Relaxed surfaces of Ni3La2 (R-3m)

Miller indices refer to the conventional cell with roughly a = 4.2 Å, c = 22.8 Å. A slab's termination, or an adsorbate's site, needn't be the most stable one. Unless it was free, the lattice is the bulk crystal's, which may come from another functional.

A (0001) slab (4 La and 6 Ni atoms, net moment 2.1 μB), relaxed in r2SCAN:
10
Lattice="4.1076 0 0 -2.0538 3.5573 0 0 0 27.7899" pbc="T T F"
La 0 0 7.93
Ni 2.054 1.186 9.571
Ni 0 2.372 9.977
Ni 0 0 10.464
La 2.054 1.186 12.256
La 0 2.372 15.534
Ni 0 0 17.326
Ni 2.054 1.186 17.813
Ni 0 2.372 18.219
La 0 0 19.859

A (0001) slab (2 La and 3 Ni atoms), relaxed in RPBE:
5
Lattice="4.1076 0 0 -2.0538 3.5573 0 0 0 20.0986" pbc="T T F"
La 0 0 7.855
Ni 2.054 1.186 9.516
Ni 0 2.372 10.049
Ni 0 0 10.583
La 2.054 1.186 12.244

A (0001) slab with N added as an adsorbate (6 La, 1 N and 9 Ni atoms), relaxed in RPBE with the first 9 atoms held:
16
Lattice="0 7.1146 0 -6.1614 3.5573 0 0 0 20.0986" pbc="T T F"
La 0 0 6.605
La -2.054 3.557 6.605
La -4.108 7.115 6.605
Ni -2.054 1.186 8.266
Ni -4.108 4.743 8.266
Ni 0 4.743 8.266
Ni -4.108 2.372 8.799
Ni 0 2.372 8.799
Ni -2.054 5.929 8.799
Ni -6.16 3.558 9.212
Ni -2.053 3.557 9.263
Ni -4.108 7.116 9.263
La -1.92 1.109 11.113
La -4.24 4.666 11.113
La 0 4.897 11.113
N 0.001 0 11.633

A (0001) slab with N added as an adsorbate (6 La, 1 N and 9 Ni atoms), relaxed in RPBE with the first 9 atoms held:
16
Lattice="0 7.1146 0 -6.1614 3.5573 0 0 0 20.0986" pbc="T T F"
La 0 0 6.605
La -2.054 3.557 6.605
La -4.108 7.115 6.605
Ni -2.054 1.186 8.266
Ni -4.108 4.743 8.266
Ni 0 4.743 8.266
Ni -4.108 2.372 8.799
Ni 0 2.372 8.799
Ni -2.054 5.929 8.799
Ni -0.028 0.016 9.238
Ni -2.025 3.574 9.238
Ni -4.108 7.082 9.238
La -2.262 1.306 11.16
La -4.108 4.503 11.16
La -5.953 8.421 11.16
N -4.107 2.371 11.942
